Relaxed structures from a DFT study of one Hf atom on free-standing graphene with a divacancy whose 4 rim atoms each carry one H

They can include metastable forms and reference structures, such as a clean host or a free molecule. Learned potentials proposed many of the starting structures, and made any amorphous part.

A slab (C70H4Hf, net moment 1 μB), relaxed in r2SCAN+rVV10:
75
Lattice="14.7285 0 0 -7.3642 12.7552 0 0 0 14" pbc="T T F"
H 13.383 0.118 5.339
H -6.591 11.65 5.341
C 7.992 10.952 6.169
C 5.488 12.399 6.168
C 6.73 10.236 6.288
C 5.498 10.947 6.288
C 11.652 0.349 6.625
C 6.737 8.83 6.558
C -5.525 10.267 6.627
C 4.277 10.25 6.556
C 5.516 8.134 6.668
C 7.97 8.132 6.655
C 4.284 8.845 6.666
C 9.202 8.859 6.716
C 3.056 10.969 6.652
C 3.069 12.399 6.712
C 9.202 0.347 6.844
C 6.744 6.013 6.811
C 5.518 6.719 6.786
C 7.973 6.725 6.771
C -4.302 8.144 6.847
C 3.058 8.139 6.784
C 1.833 8.848 6.807
C 1.836 10.268 6.766
C 0.604 10.977 6.848
C 6.74 0.346 6.931
C 9.205 1.762 6.871
C 11.676 1.754 6.882
C 7.973 2.471 6.909
C 10.437 2.467 6.893
C 7.975 3.888 6.9
C 10.433 3.884 6.927
C 6.745 4.597 6.892
C 9.202 4.597 6.895
C -3.072 6.011 6.931
C 4.293 6.017 6.874
C 9.203 6.013 6.851
C 3.063 6.727 6.873
C 10.428 6.723 6.877
C -1.848 8.141 6.908
C 0.607 8.141 6.889
C -3.078 8.854 6.872
C -0.622 8.851 6.897
C -3.084 10.273 6.893
C -0.621 10.268 6.892
C -4.321 10.99 6.884
C -1.855 10.978 6.926
C 0.607 12.393 6.874
C 6.747 1.762 6.953
C 5.514 2.47 7.018
C 5.519 3.893 6.963
C 4.296 4.605 6.967
C 11.659 4.589 6.954
C -0.619 6.011 7.016
C 1.839 6.024 6.966
C -1.848 6.725 6.952
C 0.61 6.727 6.96
C -1.857 12.393 6.954
C 4.271 0.34 7.071
C 4.294 1.771 7.12
C 12.888 2.458 7.128
C -1.842 3.869 7.07
C 3.069 3.902 7.072
C -0.615 4.605 7.118
C 1.843 4.61 7.072
C -4.317 12.391 7.129
C 3.07 2.492 7.184
C 0.622 3.906 7.183
C 1.848 1.81 7.366
C 0.642 2.506 7.366
C 1.81 0.348 7.543
C -0.606 1.743 7.542
Hf 7.09 12.284 7.692
H 1.645 0.118 8.661
H -0.722 1.484 8.66

A slab (C70H4Hf, net moment 2 μB), relaxed in r2SCAN+rVV10:
75
Lattice="14.7285 0 0 -7.3642 12.7552 0 0 0 14" pbc="T T F"
H 8.11 11.409 5.278
H 5.946 12.674 5.315
H -0.298 1.216 6.075
C 5.44 12.334 6.218
C 7.961 10.968 6.271
C 6.709 10.235 6.534
C 5.469 10.919 6.489
C 11.618 0.345 6.599
C 11.663 1.76 6.776
C 6.729 8.835 6.833
C 4.258 10.247 6.813
C -5.544 10.285 6.8
C 3.05 12.405 6.806
C 10.432 2.475 6.915
C 12.903 2.461 6.934
C 7.958 8.143 6.9
C 9.19 8.882 6.919
C 3.043 10.972 6.858
C 9.189 0.359 6.952
C -0.538 1.748 7.009
C 9.198 1.773 6.962
C 10.431 3.891 7.017
C 7.968 6.736 7.022
C 5.511 8.144 6.987
C -4.312 8.159 7.045
C 4.275 8.849 6.987
C 1.825 10.276 7.01
C -4.329 11.004 7.013
C 0.594 10.987 7.048
C 0.598 12.405 7.035
C 6.735 0.358 7.099
C 6.746 1.776 7.138
C 7.969 2.482 7.067
C -1.841 3.867 7.094
C 7.972 3.899 7.091
C 9.2 4.607 7.059
C 11.656 4.595 7.068
C -3.078 6.019 7.102
C 6.743 6.026 7.098
C 9.198 6.022 7.056
C -1.853 6.735 7.14
C 5.518 6.733 7.115
C 10.423 6.736 7.07
C -1.856 8.151 7.115
C 3.053 8.153 7.119
C -3.087 8.866 7.063
C -0.629 8.862 7.125
C 1.826 8.86 7.104
C -3.092 10.284 7.058
C -0.63 10.279 7.095
C -1.863 10.991 7.095
C -1.859 12.405 7.117
C 4.268 0.354 7.22
C 5.517 2.484 7.248
C 5.522 3.907 7.239
C -0.614 4.607 7.216
C 6.747 4.609 7.151
C -0.624 6.021 7.206
C 4.293 6.036 7.221
C 0.605 6.739 7.232
C 3.063 6.743 7.226
C 0.599 8.154 7.164
C -4.312 12.407 7.22
C 4.297 1.785 7.328
C 0.658 2.52 7.318
C 0.625 3.929 7.324
C 4.301 4.623 7.285
C 1.838 6.044 7.287
C 3.081 2.51 7.399
C 3.076 3.924 7.356
C 1.848 4.633 7.353
C 1.856 1.828 7.452
C 1.805 0.362 7.595
Hf 7.122 12.339 7.744
H 1.644 0.115 8.721

A slab (C70H4Hf, net moment 2 μB), relaxed in r2SCAN+rVV10:
75
Lattice="14.7285 0 0 -7.3642 12.7552 0 0 0 14" pbc="T T F"
H 13.683 0.146 5.342
H -6.716 11.923 5.342
C 7.986 10.89 5.647
C 5.437 12.361 5.646
C 6.753 10.242 5.695
C 5.492 10.969 5.694
C 6.743 8.841 5.917
C 4.284 10.261 5.915
C 11.665 0.339 6
C 5.515 8.136 6.003
C 7.973 8.143 6.026
C 4.287 8.845 6.003
C -5.54 10.272 6.002
C 3.065 10.977 6.024
C 6.751 6.017 6.138
C 5.519 6.727 6.109
C 7.976 6.724 6.116
C 3.065 8.144 6.109
C 1.834 8.856 6.137
C 9.197 8.854 6.085
C 1.834 10.27 6.115
C 3.068 12.393 6.083
C 9.207 0.351 6.18
C 9.214 1.768 6.192
C 11.684 1.771 6.248
C 7.987 2.475 6.228
C 10.45 2.478 6.222
C 7.981 3.897 6.219
C 6.754 4.603 6.208
C 9.204 4.604 6.225
C 4.295 6.023 6.186
C 9.201 6.021 6.188
C 3.068 6.732 6.186
C 10.429 6.736 6.21
C -4.301 8.15 6.181
C -1.851 8.155 6.23
C 0.608 8.152 6.208
C -3.077 8.864 6.193
C -0.617 8.861 6.22
C -3.08 10.289 6.223
C -0.616 10.274 6.224
C -4.31 11.005 6.249
C 0.612 10.98 6.187
C 0.617 12.401 6.208
C 6.757 0.354 6.265
C 6.759 1.769 6.28
C 5.528 2.481 6.341
C 5.525 3.896 6.273
C 10.435 3.895 6.265
C 4.301 4.607 6.272
C 11.654 4.61 6.309
C -3.073 6.03 6.266
C -0.617 6.029 6.342
C 1.838 6.029 6.272
C -1.849 6.739 6.282
C 0.61 6.734 6.273
C -1.846 10.985 6.265
C -1.836 12.399 6.308
C 4.309 0.345 6.449
C -1.857 3.905 6.45
C 3.077 3.904 6.362
C 1.841 4.618 6.362
C 4.306 1.778 6.457
C 3.089 2.501 6.478
C 12.863 2.496 6.549
C 0.62 3.926 6.478
C -0.615 4.619 6.459
C -4.272 12.389 6.549
C 1.851 1.797 6.612
C 0.629 2.502 6.612
H 14.075 0.784 6.947
H -6.36 12.582 6.949
C 1.944 0.397 6.981
C -0.629 1.883 6.981
Hf 0.702 1.218 8.658

A slab (C70H4Hf, net moment 2 μB), relaxed in r2SCAN+rVV10:
75
Lattice="14.7285 0 0 -7.3642 12.7552 0 0 0 14" pbc="T T F"
H 0.605 0.795 5.015
H 5.646 12.634 5.862
Hf 0.277 0.332 6.778
C 5.525 12.366 6.956
C 5.507 10.904 7.102
C 6.749 10.209 7.153
C 7.961 10.951 7.184
C 6.747 8.801 7.325
C 4.302 10.23 7.295
C 11.679 0.335 7.414
C 5.522 8.102 7.411
C 7.98 8.114 7.443
C 4.299 8.813 7.407
C 3.073 10.959 7.399
C 5.529 6.692 7.543
C 7.986 6.697 7.541
C 3.073 8.12 7.52
C 1.846 8.835 7.535
C 9.197 8.843 7.506
C -5.563 10.276 7.482
C 1.851 10.257 7.504
C 3.087 12.38 7.484
C 9.222 0.329 7.63
C 4.304 5.996 7.641
C 6.758 5.988 7.582
C 9.213 5.995 7.611
C 3.076 6.71 7.623
C 10.436 6.716 7.614
C -4.302 8.134 7.589
C -1.843 8.139 7.628
C 0.621 8.135 7.609
C -3.072 8.849 7.615
C -0.611 8.844 7.621
C -0.612 10.258 7.641
C 0.62 10.965 7.601
C 6.762 0.333 7.735
C 9.223 1.744 7.675
C 11.688 1.724 7.68
C 10.453 2.449 7.697
C 7.992 2.453 7.712
C 7.991 3.868 7.693
C 10.446 3.865 7.704
C 6.761 4.577 7.68
C 9.218 4.575 7.671
C 11.672 4.587 7.702
C -3.062 6.006 7.659
C -0.606 6.014 7.734
C 1.851 6.014 7.721
C -1.838 6.719 7.664
C 0.623 6.72 7.688
C -3.082 10.269 7.676
C -4.315 10.982 7.72
C -1.843 10.966 7.708
C 0.627 12.379 7.653
C 6.764 1.746 7.761
C 5.534 2.456 7.83
C -1.831 3.886 7.809
C 5.535 3.874 7.765
C 4.31 4.586 7.764
C -1.833 12.381 7.771
C 4.309 0.331 7.91
C 12.904 2.466 7.908
C 3.085 3.891 7.893
C -0.6 4.603 7.857
C 1.858 4.607 7.869
C 4.313 1.755 7.95
C 3.09 2.486 8.033
C 0.637 3.915 7.982
C -4.284 12.373 7.991
C -0.611 1.847 8.292
C 1.879 1.795 8.285
C 0.643 2.52 8.255
C 1.898 0.361 8.351
H 14.026 0.881 8.796
H -6.183 12.584 8.985

A slab (C70H4Hf, net moment 2 μB), relaxed in r2SCAN+rVV10:
75
Lattice="14.7285 0 0 -7.3642 12.7552 0 0 0 14" pbc="T T F"
H 7.868 11.249 5.913
H 5.806 12.439 5.913
H 1.558 0.348 5.961
H -0.478 1.524 5.961
C 1.874 0.453 7.006
C -0.546 1.85 7.006
C 7.915 10.904 6.952
C 5.484 12.307 6.952
C 11.641 0.339 7.29
C 12.892 2.503 7.321
C -5.528 10.252 7.29
C -4.28 12.417 7.322
C 11.669 1.767 7.36
C 6.701 10.207 7.379
C 5.488 10.907 7.379
C -4.306 10.989 7.36
C 1.873 1.847 7.453
C 0.662 2.546 7.452
C 4.283 0.35 7.594
C 10.44 2.475 7.577
C -1.839 3.885 7.593
C 9.202 8.869 7.555
C -3.078 10.28 7.577
C 3.078 12.404 7.555
C 9.209 0.356 7.673
C 4.3 1.782 7.727
C 9.213 1.77 7.67
C 10.437 3.89 7.675
C -0.608 4.616 7.726
C 11.66 4.601 7.691
C 10.431 6.734 7.744
C 7.969 8.137 7.673
C -4.298 8.154 7.673
C 6.734 8.826 7.687
C -3.075 8.864 7.669
C 4.275 10.245 7.687
C -1.851 10.985 7.675
C 3.061 10.971 7.673
C -1.847 12.399 7.692
C 0.615 12.402 7.744
C 6.748 0.353 7.756
C 6.756 1.771 7.794
C 3.087 2.508 7.755
C 5.523 2.478 7.837
C 7.981 2.478 7.774
C 0.627 3.928 7.754
C 7.981 3.895 7.816
C 9.207 4.603 7.768
C -3.07 6.021 7.755
C -0.616 6.023 7.836
C 9.207 6.018 7.775
C -1.846 6.737 7.793
C 7.978 6.732 7.8
C -1.845 8.151 7.773
C -0.619 8.86 7.815
C -0.618 10.276 7.768
C 1.84 10.276 7.799
C 0.607 10.984 7.774
C 3.076 3.909 7.931
C 5.527 3.897 7.93
C 1.846 4.619 7.931
C 6.755 4.603 7.905
C 6.752 6.02 7.905
C 0.61 6.735 7.929
C 5.516 8.136 7.872
C 0.608 8.152 7.904
C 4.286 8.846 7.872
C 1.836 8.858 7.904
C 4.303 4.609 7.993
C 1.839 6.032 7.992
C 4.297 6.024 8.023
C 3.067 6.734 8.023
C 5.524 6.724 7.961
C 3.06 8.147 7.96
Hf 7.351 12.735 8.087

A slab (C70H4Hf, net moment 2 μB), relaxed in r2SCAN+rVV10:
75
Lattice="14.7285 0 0 -7.3642 12.7552 0 0 0 14" pbc="T T F"
H 8.02 10.815 5.481
H -0.699 1.961 5.698
Hf 0.238 0.179 6.104
C 7.942 10.853 6.634
C -0.602 1.931 6.89
C 6.705 10.162 7.01
C 11.701 0.348 7.144
C -5.538 10.234 7.132
C 5.522 10.887 7.084
C 5.606 12.34 7.067
C 6.728 8.789 7.239
C 4.286 10.233 7.208
C 3.075 10.973 7.228
C 3.103 12.406 7.186
C 6.742 0.351 7.343
C 9.219 0.354 7.273
C 11.679 1.769 7.279
C 12.875 2.527 7.305
C 0.644 2.575 7.301
C 7.967 8.106 7.31
C 4.285 8.827 7.329
C 9.194 8.844 7.318
C 1.845 10.281 7.32
C -4.336 10.978 7.288
C 0.609 10.988 7.328
C -1.858 12.4 7.337
C 0.617 12.403 7.304
C 4.259 0.347 7.375
C 6.745 1.765 7.404
C 9.211 1.764 7.357
C 7.974 2.469 7.423
C 10.44 2.47 7.394
C 0.628 3.97 7.424
C 7.972 6.71 7.444
C 3.058 8.145 7.423
C 5.505 8.109 7.372
C -3.085 8.864 7.448
C -0.623 8.87 7.45
C 1.837 8.864 7.407
C -3.09 10.278 7.374
C -0.621 10.284 7.384
C -1.86 10.988 7.365
C -4.33 12.4 7.383
C 1.822 1.838 7.498
C 4.28 1.777 7.466
C 3.067 2.511 7.487
C 5.511 2.472 7.465
C -1.849 3.914 7.486
C 3.069 3.921 7.499
C 5.517 3.889 7.503
C 7.975 3.882 7.486
C 10.435 3.887 7.505
C -0.614 4.644 7.465
C 1.85 4.648 7.519
C 4.297 4.608 7.516
C 6.747 4.59 7.503
C 9.202 4.593 7.516
C -0.62 6.047 7.526
C 4.289 6.018 7.512
C 6.743 6.001 7.482
C 9.203 6.006 7.514
C 1.839 6.053 7.537
C -1.853 6.75 7.545
C 3.066 6.739 7.506
C 5.515 6.706 7.473
C 10.423 6.731 7.534
C 0.61 6.755 7.519
C -4.306 8.146 7.47
C -1.851 8.161 7.493
C 0.608 8.166 7.47
C 1.783 0.386 7.643
C 11.65 4.614 7.557
C -3.077 6.031 7.568
H 6.256 12.649 7.915
H 1.237 0.021 8.519

A slab (C70H4), relaxed in r2SCAN+rVV10:
74
Lattice="14.7285 0 0 -7.3642 12.7552 0 0 0 14" pbc="T T F"
H 13.695 0.138 6.139
H -6.729 11.93 6.139
C 7.977 10.89 6.416
C 5.441 12.354 6.416
C 6.753 10.241 6.47
C 5.491 10.969 6.47
C 11.661 0.34 6.744
C 6.744 8.836 6.686
C -5.538 10.269 6.744
C 4.279 10.259 6.686
C 5.517 8.135 6.775
C 7.975 8.139 6.779
C 4.285 8.846 6.775
C 9.2 8.849 6.822
C 3.06 10.976 6.779
C 3.062 12.393 6.822
C 9.205 0.35 6.92
C 9.216 1.764 6.941
C 6.754 6.017 6.9
C 9.208 6.016 6.932
C 5.522 6.726 6.879
C 7.979 6.721 6.869
C 10.432 6.729 6.948
C -4.301 8.148 6.92
C 3.063 8.146 6.878
C -3.082 8.864 6.94
C 1.833 8.859 6.899
C 1.83 10.271 6.868
C 0.605 10.983 6.932
C 0.61 12.4 6.949
C 6.752 0.355 6.995
C 6.758 1.772 7.007
C 11.682 1.759 6.987
C 7.989 2.475 6.97
C 10.457 2.466 6.979
C 5.53 3.896 7.029
C 7.985 3.893 6.968
C 10.444 3.892 7.009
C 4.299 4.608 7.049
C 6.759 4.601 6.964
C 9.215 4.599 6.97
C 11.664 4.608 7.03
C -3.07 6.026 6.994
C 1.84 6.028 7.048
C 4.294 6.023 6.962
C -1.845 6.739 7.006
C 0.608 6.738 7.028
C 3.067 6.731 6.961
C -1.852 8.157 6.969
C 0.604 8.154 6.963
C -0.622 8.862 6.966
C -3.094 10.29 6.979
C -0.626 10.281 6.969
C -4.319 10.997 6.987
C -1.853 10.991 7.009
C -1.843 12.406 7.031
C 4.301 0.363 7.137
C 5.533 2.484 7.069
C -1.837 3.907 7.136
C -0.616 6.035 7.067
C 4.303 1.78 7.17
C 12.9 2.488 7.231
C 3.078 3.909 7.163
C -0.612 4.617 7.169
C 1.845 4.621 7.163
C -4.297 12.417 7.231
C 3.084 2.497 7.266
C 0.619 3.92 7.266
C 1.874 1.789 7.501
C 0.611 2.518 7.501
C 1.926 0.404 7.569
C -0.614 1.87 7.569
H 14.091 0.835 7.86
H -6.324 12.621 7.861
